Relaxed structures from a DFT study of an ordered monolayer of the thiol C18H38S (R-SH → RS* + ½ H2, R = octadecyl) on bare Ir(111)

They can include metastable forms, forms that only their symmetry keeps from distorting, and reference structures, such as a clean host or a free molecule. Many lattices were held, and may come from another functional. Learned potentials proposed many of the starting structures, and made any amorphous part.

A slab (18 C, 37 H, 12 Ir and 1 S atoms), relaxed in rev-vdW-DF2 with the first 6 atoms held:
68
Lattice="-4.0664 -2.3477 0 0 -4.6954 0 0 0 48" pbc="T T F"
Ir -2.711 -3.13 1
Ir 0 -3.13 1
Ir -1.355 -0.783 1
Ir -1.355 -3.913 3.213
Ir -2.711 -1.565 3.213
Ir 0 -1.565 3.213
Ir -2.706 -4.696 5.399
Ir -4.055 -2.359 5.444
Ir -1.357 -2.331 5.448
Ir -4.048 -5.472 7.567
Ir -2.708 -3.129 7.703
Ir -1.343 -0.781 7.708
S -2.148 -4.377 9.619
H -0.679 -2.553 10.265
H -0.001 -4.144 10.723
C -0.917 -3.53 10.713
H -2.507 -2.848 12.001
C -1.537 -3.374 12.096
H -1.767 -4.368 12.522
H -0.417 -1.601 12.625
H -3.727 -5.459 13.144
C -0.637 -2.596 13.056
H -2.242 -1.936 14.345
C -1.257 -2.432 14.442
H -1.466 -3.431 14.871
H -0.175 -0.64 14.985
C -0.39 -1.637 15.415
H -3.474 -4.483 15.523
H -2.012 -5.668 16.682
C -1.029 -1.469 16.793
H -1.245 -2.467 17.223
H -4.024 -6.716 17.337
C -0.171 -0.669 17.77
H -3.253 -3.511 17.882
H -1.794 -4.69 19.029
C -0.813 -0.497 19.144
H -1.037 -1.491 19.575
H -3.804 -5.747 19.698
C -4.023 -6.744 20.126
H -3.041 -2.547 20.242
H -1.591 -3.737 21.379
C -0.607 -4.231 21.498
H -0.825 -0.534 21.923
H -3.611 -4.781 22.068
C -3.828 -5.782 22.488
H -2.844 -6.276 22.609
H -1.405 -2.786 23.738
C -0.42 -3.28 23.858
H -0.638 -4.282 24.275
H -3.432 -3.831 24.445
C -3.647 -4.836 24.858
H -2.662 -5.327 24.977
H -1.225 -1.845 26.109
C -0.244 -2.347 26.226
H -0.472 -3.353 26.628
H -3.254 -2.912 26.852
C -3.469 -3.926 27.242
H -2.484 -4.422 27.346
H -1.044 -0.972 28.516
C -0.059 -1.468 28.616
H -0.275 -2.483 29.001
H -3.09 -2.035 29.262
C -3.281 -3.057 29.637
H -2.288 -3.538 29.714
H -0.844 -4.844 30.979
C -3.924 -2.989 31.022
H -0.013 -1.651 31.437
H -3.299 -2.425 31.732

A slab (18 C, 37 H, 12 Ir and 1 S atoms), relaxed in rev-vdW-DF2 with the first 6 atoms held:
68
Lattice="-4.0664 -2.3477 0 0 -4.6954 0 0 0 48" pbc="T T F"
Ir -2.711 -3.13 1
Ir 0 -3.13 1
Ir -1.355 -0.783 1
Ir -1.355 -3.913 3.213
Ir -2.711 -1.565 3.213
Ir 0 -1.565 3.213
Ir -2.708 -4.698 5.401
Ir -1.34 -2.35 5.448
Ir -0.016 -4.698 5.451
Ir -2.707 -3.14 7.572
Ir -4.065 -5.48 7.704
Ir -1.345 -0.793 7.712
S -2.719 -5.254 9.604
H -2.823 -2.903 10.34
C -2.897 -1.925 10.834
H -3.933 -6.502 11.202
H -0.887 -2.095 11.623
C -1.887 -1.763 11.964
H -1.78 -5.387 12.222
H -2.438 -3.603 12.979
C -2.319 -2.529 13.216
H -3.329 -2.183 13.512
H -0.379 -2.781 14.159
C -1.375 -2.365 14.406
H -1.207 -1.287 14.599
H -2.054 -4.114 15.485
C -1.922 -3.029 15.668
H -2.94 -2.638 15.865
H -0.055 -3.257 16.756
C -1.064 -2.826 16.915
H -0.903 -1.742 17.081
H -1.838 -4.526 18.011
C -1.692 -3.439 18.166
H -2.709 -3.018 18.301
H -3.932 -5.988 19.313
C -0.878 -3.206 19.436
H -0.722 -2.118 19.576
H -1.684 -4.876 20.56
C -1.531 -3.785 20.69
H -2.546 -3.353 20.805
H -3.785 -6.321 21.86
C -0.73 -3.532 21.966
H -0.571 -2.442 22.088
H -1.562 -5.182 23.093
C -1.405 -4.092 23.216
H -2.418 -3.653 23.311
H -3.679 -6.629 24.418
C -0.625 -3.837 24.505
H -0.465 -2.747 24.631
H -1.485 -5.485 25.615
C -1.323 -4.396 25.743
H -2.336 -3.951 25.823
C -0.56 -4.145 27.042
H -3.613 -2.242 26.966
H -0.4 -3.056 27.168
H -1.424 -1.093 28.16
C -1.266 -4.697 28.279
H -2.279 -4.254 28.351
H -3.558 -2.527 29.508
C -0.505 -4.431 29.577
H -0.346 -3.34 29.69
H -1.36 -1.368 30.705
C -1.215 -4.972 30.817
H -2.232 -4.539 30.869
C -0.464 -4.68 32.116
H -3.521 -2.777 32.101
H -0.344 -3.594 32.269
H -0.997 -5.085 32.99

A slab (18 C, 37 H, 12 Ir and 1 S atoms), relaxed in rev-vdW-DF2 with the first 6 atoms held:
68
Lattice="-4.0664 -2.3477 0 0 -4.6954 0 0 0 48" pbc="T T F"
Ir -2.711 -3.13 1
Ir 0 -3.13 1
Ir -1.355 -0.783 1
Ir -1.355 -3.913 3.213
Ir -2.711 -1.565 3.213
Ir 0 -1.565 3.213
Ir -2.724 -4.705 5.443
Ir -4.055 -2.356 5.443
Ir -1.354 -2.359 5.407
Ir -1.356 -0.798 7.572
Ir -4.064 -5.467 7.704
Ir -2.708 -3.11 7.707
S -1.347 -3.401 9.598
H -1.156 -1.053 10.305
C -1.161 -2.027 10.815
H -0.151 -2.195 11.234
H -3.196 -6.452 11.5
C -2.224 -2.097 11.904
H -2.377 -3.146 12.223
H -1.662 -4.9 12.782
C -1.802 -1.252 13.108
H -0.799 -1.586 13.442
H -3.742 -5.575 14.01
C -2.757 -5.988 14.3
H -2.951 -2.344 14.59
H -2.052 -4.162 15.229
C -2.204 -5.224 15.503
H -1.193 -0.917 15.738
H -0.006 -2.536 16.559
C -3.071 -5.314 16.759
H -3.248 -6.381 16.999
H -2.263 -3.557 17.747
C -2.438 -4.629 17.969
H -1.433 -5.063 18.139
H -0.195 -1.973 19.111
C -3.254 -4.761 19.256
H -3.424 -5.835 19.468
H -2.383 -3.039 20.237
C -2.569 -4.109 20.456
H -1.567 -4.564 20.586
H -0.281 -1.422 21.653
C -3.346 -4.231 21.767
H -3.533 -5.301 21.987
H -2.445 -2.518 22.743
C -2.623 -3.592 22.954
H -1.618 -4.047 23.057
H -0.315 -0.918 24.177
C -3.38 -3.732 24.275
H -3.568 -4.805 24.477
H -2.461 -2.04 25.269
C -2.647 -3.115 25.466
H -1.644 -3.578 25.558
H -0.327 -0.454 26.713
C -3.39 -3.267 26.793
H -3.574 -4.341 26.99
H -2.454 -1.581 27.78
H -1.632 -3.122 28.04
C -2.635 -2.657 27.974
H -0.294 -4.711 29.252
C -3.354 -2.822 29.312
H -3.529 -3.9 29.502
H -2.424 -5.842 30.317
C -2.599 -2.224 30.498
H -1.594 -2.684 30.559
H -0.269 -4.3 31.792
C -3.334 -2.416 31.824
H -3.475 -3.487 32.048
H -2.785 -1.966 32.666

A slab (36 C, 74 H, 28 Ir and 2 S atoms), relaxed in rev-vdW-DF2 with the first 14 atoms held:
140
Lattice="-9.4882 -2.3477 0 0 -4.6954 0 0 0 48" pbc="T T F"
Ir -6.777 -5.478 1
Ir -4.066 -5.478 1
Ir -8.133 -3.13 1
Ir -5.422 -3.13 1
Ir -2.711 -3.13 1
Ir 0 -3.13 1
Ir -1.355 -0.783 1
Ir -8.133 -6.261 3.213
Ir -6.777 -3.913 3.213
Ir -4.066 -3.913 3.213
Ir -1.355 -3.913 3.213
Ir -5.422 -1.565 3.213
Ir -2.711 -1.565 3.213
Ir 0 -1.565 3.213
Ir -5.433 -4.692 5.447
Ir -2.72 -4.697 5.398
Ir -6.776 -2.353 5.42
Ir -1.357 -2.355 5.412
Ir -9.479 -2.349 5.408
Ir -8.13 -4.715 5.456
Ir -4.068 -2.361 5.461
Ir -4.038 -5.447 7.585
Ir -8.155 -3.149 7.597
Ir -1.356 -0.781 7.566
Ir -6.796 -5.479 7.71
Ir -5.416 -3.125 7.715
Ir -2.709 -3.12 7.721
Ir -0.001 -3.113 7.706
S -1.324 -3.404 9.612
S -6.273 -2.045 9.625
H -4.18 -5.523 9.909
H -1.89 -1.147 10.364
H -8.991 -3.266 10.618
C -4.869 -1.358 10.606
C -1.361 -2.002 10.811
H -4.333 -2.242 10.992
H -5.854 -4.259 11.293
C -9.481 -3.942 11.344
H -8.822 -4.826 11.441
H -1.984 -2.411 11.628
C -5.319 -5.126 11.725
H -3.39 -4.161 11.859
H -6.036 -5.647 12.385
C -4.106 -4.664 12.539
H -8.122 -6.44 12.626
H -0.969 -4.849 12.635
C -0.167 -0.915 12.707
H -3.571 -5.552 12.927
H -7.548 -3.299 13.238
H -4.961 -2.836 13.337
C -8.402 -2.596 13.273
H -0.532 -1.67 13.433
C -4.444 -3.742 13.71
H -2.485 -2.832 13.834
H -5.165 -4.247 14.381
C -3.205 -3.337 14.509
H -7.372 -5.045 14.64
C -8.618 -6.807 14.71
H -0.071 -3.877 14.759
H -2.688 -4.25 14.866
H -6.521 -1.809 15.166
C -7.478 -5.954 15.264
H -4.025 -1.516 15.346
H -8.773 -2.99 15.367
C -3.5 -2.426 15.698
H -1.543 -1.504 15.78
H -4.204 -2.933 16.386
C -2.243 -2.02 16.467
H -6.505 -3.729 16.628
C -7.677 -5.542 16.724
H -8.65 -5.022 16.83
H -1.713 -2.931 16.809
H -5.587 -5.155 17.127
H -3.061 -4.906 17.328
C -6.561 -4.642 17.253
H -7.748 -6.45 17.355
C -2.527 -1.12 17.669
H -0.571 -0.194 17.741
H -3.222 -1.637 18.359
C -1.268 -0.71 18.432
H -5.561 -2.423 18.598
C -6.732 -4.238 18.718
H -7.705 -3.725 18.849
H -0.735 -1.62 18.774
H -4.637 -3.847 19.091
C -5.609 -3.333 19.228
H -6.782 -5.149 19.347
H -2.088 -3.596 19.289
C -1.554 -4.504 19.632
H -9.088 -5.923 19.706
H -2.249 -5.021 20.322
C -0.297 -4.091 20.396
H -4.591 -5.808 20.565
C -5.764 -2.927 20.693
H -9.252 -2.651 20.742
H -6.736 -2.413 20.832
H -3.666 -2.537 21.057
H -1.123 -2.282 21.25
C -4.638 -2.023 21.195
H -5.811 -3.837 21.323
C -0.587 -3.188 21.595
H -8.124 -4.602 21.669
H -1.281 -3.707 22.284
C -8.819 -5.12 22.359
H -3.612 -4.503 22.541
H -8.283 -6.027 22.702
C -4.794 -1.617 22.661
H -5.766 -5.798 22.797
H -2.698 -1.237 23.044
C -3.669 -5.413 23.171
H -0.156 -0.965 23.218
H -4.844 -2.528 23.288
C -9.107 -4.22 23.56
H -7.16 -3.28 23.627
H -0.311 -2.392 24.25
C -7.848 -3.806 24.319
H -2.629 -3.214 24.541
C -3.841 -5.006 24.635
H -7.307 -4.714 24.651
H -4.805 -4.476 24.757
H -1.745 -4.658 25.047
H -8.678 -6.707 25.199
C -2.71 -4.126 25.164
H -3.914 -1.222 25.26
C -8.127 -2.914 25.529
H -6.198 -1.946 25.571
H -8.803 -3.443 26.228
C -6.86 -2.49 26.271
C -2.888 -3.722 26.629
H -6.3 -3.392 26.579
H -1.599 -1.964 26.563
H -3.835 -3.161 26.738
H -0.778 -3.449 27.099
H -7.704 -5.408 27.215
H -3.002 -4.634 27.245
C -1.724 -2.886 27.157
C -7.143 -6.315 27.495
H -6.214 -5.993 27.991
H -1.873 -2.589 28.207
H -7.748 -2.167 28.237

A slab (36 C, 74 H, 28 Ir and 2 S atoms), relaxed in rev-vdW-DF2 with the first 14 atoms held:
140
Lattice="-9.4882 -2.3477 0 0 -4.6954 0 0 0 48" pbc="T T F"
Ir -6.777 -5.478 1
Ir -4.066 -5.478 1
Ir -8.133 -3.13 1
Ir -5.422 -3.13 1
Ir -2.711 -3.13 1
Ir 0 -3.13 1
Ir -1.355 -0.783 1
Ir -8.133 -6.261 3.213
Ir -6.777 -3.913 3.213
Ir -4.066 -3.913 3.213
Ir -1.355 -3.913 3.213
Ir -5.422 -1.565 3.213
Ir -2.711 -1.565 3.213
Ir 0 -1.565 3.213
Ir -8.121 -4.704 5.418
Ir -5.426 -4.689 5.444
Ir -2.715 -4.694 5.412
Ir -0.004 -4.696 5.415
Ir -6.771 -2.346 5.413
Ir -1.364 -2.332 5.441
Ir -4.065 -2.355 5.454
Ir -4.063 -5.474 7.581
Ir -9.455 -5.448 7.569
Ir -8.16 -3.156 7.59
Ir -6.791 -5.486 7.724
Ir -5.431 -3.132 7.714
Ir -2.717 -3.132 7.712
Ir -1.347 -0.772 7.71
S -2.037 -4.32 9.637
S -6.354 -2.118 9.624
H -0.147 -2.768 9.822
H -4.325 -5.563 10.12
C -0.626 -3.507 10.504
H -9.37 -6.64 10.71
C -5.017 -1.474 10.73
H -4.47 -2.374 11.068
H -6.111 -4.481 11.518
H -1.925 -2.113 11.521
H -9.101 -3.592 11.762
C -1.103 -2.811 11.769
C -5.576 -5.371 11.902
H -3.695 -4.378 12.272
C -9.452 -4.392 12.44
H -6.322 -5.977 12.453
H -1.516 -3.559 12.473
H -8.582 -5.061 12.575
C -4.448 -4.945 12.851
H -3.926 -1.155 13.22
H -8.562 -6.767 13.732
H -5.433 -3.203 13.682
H -1.293 -0.861 13.676
C -0.364 -1.454 13.789
C -4.904 -4.106 14.046
H -2.992 -3.139 14.332
H -7.814 -3.502 14.442
C -8.761 -2.93 14.401
H -0.613 -2.278 14.486
H -5.645 -4.676 14.642
C -3.736 -3.685 14.944
H -3.216 -4.592 15.313
H -7.903 -5.318 15.705
H -0.582 -4.231 15.775
C -9.1 -2.419 15.798
H -4.661 -1.908 15.768
C -4.134 -2.812 16.136
H -7.047 -2.028 16.345
C -8.021 -6.197 16.367
H -2.204 -1.858 16.352
H -9.247 -3.281 16.477
H -4.866 -3.355 16.767
C -2.938 -2.387 16.992
H -2.418 -3.29 17.366
H -7.126 -3.917 17.684
C -8.306 -5.726 17.79
H -3.833 -5.284 17.801
H -9.284 -5.206 17.821
C -3.307 -1.49 18.175
H -6.241 -5.323 18.285
C -7.219 -4.806 18.339
H -1.37 -0.539 18.355
H -8.411 -6.607 18.453
H -4.033 -2.017 18.825
C -2.098 -1.058 19.009
H -1.575 -1.959 19.387
H -6.293 -2.544 19.672
C -7.473 -4.354 19.774
H -2.979 -3.945 19.81
H -8.451 -3.837 19.832
C -2.455 -4.846 20.187
H -5.401 -3.956 20.252
C -6.379 -3.439 20.319
H -7.564 -5.245 20.427
H -0.513 -3.901 20.356
H -3.181 -5.364 20.845
C -1.241 -4.416 21.013
H -0.72 -0.622 21.393
H -5.441 -5.885 21.668
C -6.622 -3 21.762
H -2.112 -2.602 21.812
H -7.599 -2.483 21.829
C -1.593 -3.505 22.19
H -4.548 -2.607 22.234
C -5.525 -2.089 22.309
H -9.136 -4.913 22.362
H -6.709 -3.896 22.407
H -2.322 -4.019 22.847
C -0.378 -3.081 23.017
H -9.348 -6.333 23.395
H -4.571 -4.551 23.675
H -6.734 -5.834 23.832
C -5.761 -1.661 23.757
H -1.246 -1.268 23.819
C -0.733 -2.174 24.196
H -3.682 -1.284 24.217
C -4.655 -5.457 24.307
H -8.282 -3.575 24.392
H -5.851 -2.562 24.394
H -1.468 -2.69 24.845
C -9.011 -4.107 25.034
H -8.489 -5.014 25.397
H -3.675 -3.245 25.686
C -4.873 -5.041 25.762
H -0.414 -4.665 25.865
H -5.84 -4.51 25.854
H -2.787 -4.686 26.193
C -9.376 -3.223 26.227
C -3.751 -4.157 26.308
H -7.459 -2.245 26.431
H -4.963 -1.251 26.393
H -0.616 -1.41 26.871
C -8.171 -2.8 27.07
H -7.632 -3.702 27.414
C -3.949 -3.768 27.774
H -4.898 -3.222 27.917
H -9.104 -5.733 27.958
H -3.132 -3.123 28.138
C -8.562 -6.64 28.275
H -3.983 -4.663 28.418
H -7.679 -6.32 28.852
H -9.224 -2.504 28.958

A slab (36 C, 74 H, 28 Ir and 2 S atoms), relaxed in rev-vdW-DF2 with the first 14 atoms held:
140
Lattice="-9.4882 -2.3477 0 0 -4.6954 0 0 0 48" pbc="T T F"
Ir -6.777 -5.478 1
Ir -4.066 -5.478 1
Ir -8.133 -3.13 1
Ir -5.422 -3.13 1
Ir -2.711 -3.13 1
Ir 0 -3.13 1
Ir -1.355 -0.783 1
Ir -8.133 -6.261 3.213
Ir -6.777 -3.913 3.213
Ir -4.066 -3.913 3.213
Ir -1.355 -3.913 3.213
Ir -5.422 -1.565 3.213
Ir -2.711 -1.565 3.213
Ir 0 -1.565 3.213
Ir -5.433 -4.691 5.447
Ir -2.719 -4.697 5.399
Ir -6.776 -2.353 5.42
Ir -1.356 -2.355 5.412
Ir -9.478 -2.35 5.408
Ir -8.13 -4.715 5.457
Ir -4.068 -2.36 5.462
Ir -4.037 -5.446 7.586
Ir -8.154 -3.148 7.598
Ir -1.355 -0.781 7.566
Ir -9.487 -5.462 7.705
Ir -6.795 -5.477 7.711
Ir -5.415 -3.125 7.716
Ir -2.708 -3.119 7.722
S -1.321 -3.409 9.611
S -6.266 -2.037 9.625
H -4.158 -5.535 9.892
H -1.79 -1.123 10.335
H -8.835 -3.541 10.633
C -4.857 -1.348 10.595
C -1.34 -2.008 10.808
H -4.332 -2.233 10.997
H -5.81 -4.221 11.255
C -9.459 -4.042 11.398
H -2.025 -2.369 11.597
C -5.291 -5.092 11.698
H -8.932 -4.978 11.668
H -3.346 -4.16 11.824
H -0.673 -4.578 12.349
H -6.023 -5.586 12.365
C -4.069 -4.647 12.508
H -7.66 -2.255 12.63
C -0.138 -0.808 12.636
H -3.547 -5.543 12.895
C -8.321 -2.788 13.34
H -4.887 -2.802 13.314
H -0.799 -1.323 13.362
H -7.78 -3.712 13.626
C -4.384 -3.718 13.679
H -2.408 -2.841 13.803
H -9.083 -5.69 14.284
H -5.112 -4.209 14.354
C -3.132 -3.345 14.473
C -8.569 -6.625 14.582
H -6.593 -5.749 14.719
H -2.626 -4.271 14.81
H -9.279 -2.458 15.25
C -7.31 -6.279 15.376
H -3.914 -1.525 15.352
H -6.8 -2.516 15.687
C -3.408 -2.454 15.681
H -1.435 -1.57 15.797
H -8.108 -4.486 16.294
H -4.125 -2.961 16.356
C -2.145 -2.098 16.465
C -7.601 -5.42 16.608
H -5.629 -4.545 16.779
H -1.629 -3.03 16.772
H -8.327 -5.949 17.257
C -6.357 -5.073 17.426
H -2.933 -5.001 17.39
H -5.852 -6.006 17.744
C -2.421 -1.239 17.697
H -0.45 -0.356 17.839
H -7.167 -3.281 18.336
H -3.137 -1.768 18.357
C -1.165 -0.894 18.494
C -6.661 -4.214 18.654
H -4.69 -3.335 18.832
H -0.65 -1.828 18.795
H -7.389 -4.743 19.3
H -1.964 -3.809 19.431
C -5.42 -3.865 19.476
C -1.454 -4.745 19.734
H -4.915 -4.798 19.795
H -8.972 -6.215 19.903
H -6.234 -2.076 20.388
H -2.177 -0.586 20.38
C -0.207 -4.406 20.547
C -5.727 -3.009 20.705
H -9.186 -2.995 20.851
H -3.758 -2.127 20.892
H -6.455 -3.541 21.348
C -4.489 -2.661 21.532
H -1.015 -2.629 21.484
H -3.983 -3.594 21.849
C -0.507 -3.565 21.788
H -8.028 -5.032 21.97
H -5.305 -5.57 22.447
H -1.233 -4.105 22.428
C -8.753 -5.575 22.609
C -4.802 -1.81 22.763
H -8.243 -6.511 22.91
H -2.838 -0.925 22.97
H -5.536 -2.344 23.397
C -3.569 -1.469 23.6
H -0.085 -1.459 23.555
C -9.056 -4.74 23.853
H -3.063 -2.405 23.908
H -7.096 -3.847 24.023
H -4.4 -4.394 24.533
H -0.287 -2.94 24.494
C -7.811 -4.396 24.668
C -3.892 -5.33 24.84
H -7.293 -5.33 24.961
H -1.946 -4.413 25.077
H -4.626 -1.18 25.465
H -8.642 -2.64 25.627
C -2.667 -4.992 25.688
C -8.104 -3.565 25.917
H -6.164 -2.634 26.039
H -2.141 -1.231 25.966
H -8.8 -4.122 26.575
H -3.535 -3.274 26.676
C -6.847 -3.196 26.703
C -3.002 -4.203 26.955
H -6.305 -4.119 26.98
H -1.056 -3.252 27.205
H -3.715 -4.788 27.567
H -7.683 -6.142 27.706
C -1.768 -3.861 27.788
C -7.141 -2.374 27.957
H -1.237 -4.774 28.104
H -6.216 -2.09 28.484
H -2.03 -3.293 28.694
H -7.768 -2.941 28.664

A slab (18 C, 37 H, 16 Ir and 1 S atoms), relaxed in rev-vdW-DF2 with the first 8 atoms held:
72
Lattice="2.7109 4.6954 0 -2.7109 4.6954 0 0 0 48" pbc="T T F"
Ir 0 1.565 1
Ir -1.355 3.913 1
Ir 1.355 3.913 1
Ir 0 6.261 1
Ir 0 3.13 3.213
Ir -1.355 5.478 3.213
Ir 1.356 5.478 3.213
Ir 0 7.826 3.213
Ir -1.355 2.349 5.414
Ir 0.002 4.692 5.418
Ir 2.707 4.699 5.43
Ir 1.346 2.349 5.456
Ir -1.317 3.894 7.605
Ir -0.019 6.27 7.586
Ir -0.003 1.573 7.728
Ir 1.367 3.908 7.712
S 2.202 4.989 9.624
H 0.009 6.028 9.987
H -0.089 3.574 10.627
C 0.757 5.55 10.653
H 1.149 6.315 11.346
C 0.185 4.338 11.383
H -0.759 4.639 11.876
H -0.582 8.25 11.934
H 0.525 1.69 12.28
C 1.151 3.752 12.416
C 0.658 2.46 13.065
H 1.345 4.509 13.2
H -0.344 2.621 13.512
H -0.093 6.484 13.681
H -1.674 4.55 14.021
C -1.095 6.634 14.135
C -1.547 5.332 14.795
H -0.959 7.41 14.912
H 0.161 0.782 15.244
H 0.424 4.697 15.42
H -1.136 2.745 15.755
C -0.581 4.834 15.869
C -1.021 3.528 16.529
H -0.46 5.615 16.644
H -2.027 3.663 16.972
H 0.952 2.911 17.167
H 2.121 5.639 17.491
C -0.056 3.039 17.609
C -0.489 1.729 18.265
H 0.052 3.821 18.385
H 1.209 6.55 18.699
H -1.229 5.822 18.922
H -0.045 8.54 19.238
C 0.469 1.249 19.355
C -2.671 4.632 20.011
H 0.566 2.033 20.13
H 1.734 4.751 20.434
H -0.7 4.054 20.691
H 0.509 6.753 20.997
C -1.719 4.165 21.113
C 0.571 7.545 21.768
H -1.64 4.952 21.887
H -0.455 7.651 22.174
H -0.172 2.305 22.482
H 1.058 4.983 22.761
C -1.199 2.4 22.886
C 1.103 5.774 23.535
H -1.147 3.189 23.661
H 0.073 5.863 23.934
H -2.354 5.243 24.261
H 1.583 3.199 24.542
C 2.039 5.33 24.659
C 1.619 4.004 25.294
H -0.632 1.424 25.432
H 0.614 4.081 25.741
H -0.395 8.387 26.088

A slab (18 C, 37 H, 16 Ir and 1 S atoms), relaxed in rev-vdW-DF2 with the first 8 atoms held:
72
Lattice="-5.4218 0 0 0 -4.6954 0 0 0 48" pbc="T T F"
Ir -2.711 -3.13 1
Ir 0 -3.13 1
Ir -4.066 -0.783 1
Ir -1.355 -0.783 1
Ir -4.066 -3.913 3.213
Ir -1.355 -3.913 3.213
Ir -2.711 -1.565 3.213
Ir 0 -1.565 3.213
Ir -1.358 -2.35 5.413
Ir -4.064 -2.35 5.414
Ir 0 -0.008 5.426
Ir -2.709 -0.016 5.461
Ir -2.711 -3.132 7.604
Ir -0.002 -3.131 7.577
Ir -4.058 -0.773 7.708
Ir -1.369 -0.777 7.712
S -5.413 -1.063 9.601
H -3.496 -3.461 10.377
H -0.553 -3.51 10.39
C -5.409 -4.357 10.807
C -4 -3.961 11.229
H -3.405 -0.172 11.45
H -0.557 -0.077 11.66
H -2.129 -2.059 12.062
H -4.645 -2.154 12.232
C -4.021 -3.041 12.452
C -2.63 -2.589 12.898
H -2.004 -3.478 13.11
H -4.521 -3.56 13.294
H -0.749 -0.736 13.835
H -3.277 -0.793 13.923
C -2.67 -1.694 14.137
C -1.29 -1.271 14.641
H -0.684 -2.172 14.859
H -3.205 -2.225 14.95
H -4.859 -4.105 15.585
H -1.96 -4.182 15.671
C -1.347 -0.384 15.885
C -5.393 -4.649 16.391
H -4.779 -0.851 16.602
H -1.882 -0.923 16.693
H -3.549 -2.783 17.331
H -0.649 -2.874 17.431
C -0.03 -3.768 17.639
C -4.075 -3.33 18.139
H -3.456 -4.224 18.346
H -0.556 -4.314 18.447
H -2.236 -1.456 19.081
H -4.757 -1.56 19.183
C -4.134 -2.452 19.388
C -2.759 -2.009 19.888
H -2.136 -2.901 20.091
H -4.657 -3.002 20.196
H -0.929 -0.128 20.844
H -3.448 -0.245 20.938
C -2.822 -1.136 21.14
C -1.45 -0.691 21.645
H -0.822 -1.582 21.84
H -3.345 -1.691 21.945
H -5.057 -3.495 22.63
H -2.148 -3.637 22.712
C -1.519 -4.527 22.906
C -0.15 -4.08 23.418
H -4.936 -0.273 23.594
H -2.039 -0.397 23.704
H -3.738 -2.211 24.446
H -0.855 -2.359 24.523
C -0.221 -3.248 24.7
C -4.268 -2.81 25.206
H -3.634 -3.683 25.435
H -0.735 -3.836 25.483
H -4.346 -2.201 26.119

A slab (18 C, 37 H, 16 Ir and 1 S atoms), relaxed in rev-vdW-DF2 with the first 8 atoms held:
72
Lattice="2.7109 4.6954 0 -2.7109 4.6954 0 0 0 48" pbc="T T F"
Ir 0 1.565 1
Ir -1.355 3.913 1
Ir 1.355 3.913 1
Ir 0 6.261 1
Ir 0 3.13 3.213
Ir -1.355 5.478 3.213
Ir 1.356 5.478 3.213
Ir 0 7.826 3.213
Ir 1.35 2.349 5.431
Ir 0.004 4.696 5.419
Ir 1.354 7.041 5.415
Ir 2.704 4.701 5.456
Ir -1.375 3.924 7.586
Ir 0.036 6.236 7.607
Ir -0.009 1.562 7.727
Ir 1.363 3.904 7.717
S 0.849 2.631 9.624
H -1.149 4.002 9.996
C -0.375 3.57 10.664
H 0.87 5.323 10.747
H -0.856 2.82 11.318
C 0.366 4.641 11.46
H -0.627 8.095 11.878
H -0.382 5.251 12.004
C 1.375 4.038 12.44
H 0.033 1.017 12.573
H 0.84 3.358 13.133
C 2.181 5.047 13.257
H -1.59 3.699 13.601
H 1.501 5.7 13.839
C -2.266 4.342 14.2
H -0.848 5.965 14.436
H -0.123 8.343 14.851
C -1.425 5.269 15.076
H 0.198 3.869 15.345
H 0.622 1.208 15.696
C -0.469 4.488 15.978
H 0.98 6.064 16.323
H -1.056 3.768 16.582
C 0.385 5.342 16.915
H 1.967 3.883 17.102
H -0.271 5.949 17.57
C 1.316 4.481 17.77
H 0.094 1.301 18.216
H 0.707 3.744 18.329
H -1.684 3.744 18.846
C 2.191 5.25 18.76
H 1.551 5.828 19.455
C -2.316 4.317 19.553
H -0.796 5.776 20.059
H -0.227 8.258 20.076
H 0.106 3.484 20.599
C -1.42 5.018 20.573
C -0.514 4.043 21.327
H -2.044 5.577 21.296
H -1.141 3.282 21.833
H 1.029 5.467 21.852
C 0.396 4.711 22.357
H -0.815 7.849 22.369
C 1.287 3.717 23.103
H -0.222 5.272 23.084
H 0.143 0.42 23.635
H 0.651 2.964 23.607
C 2.213 4.362 24.134
H 0.984 7.485 24.116
H 1.61 4.92 24.875
C 0.384 8.04 24.861
H -0.747 4.737 25.43
H -0.263 7.289 25.352
C -1.399 3.98 25.896
H -0.751 3.228 26.376
H -1.975 4.485 26.69
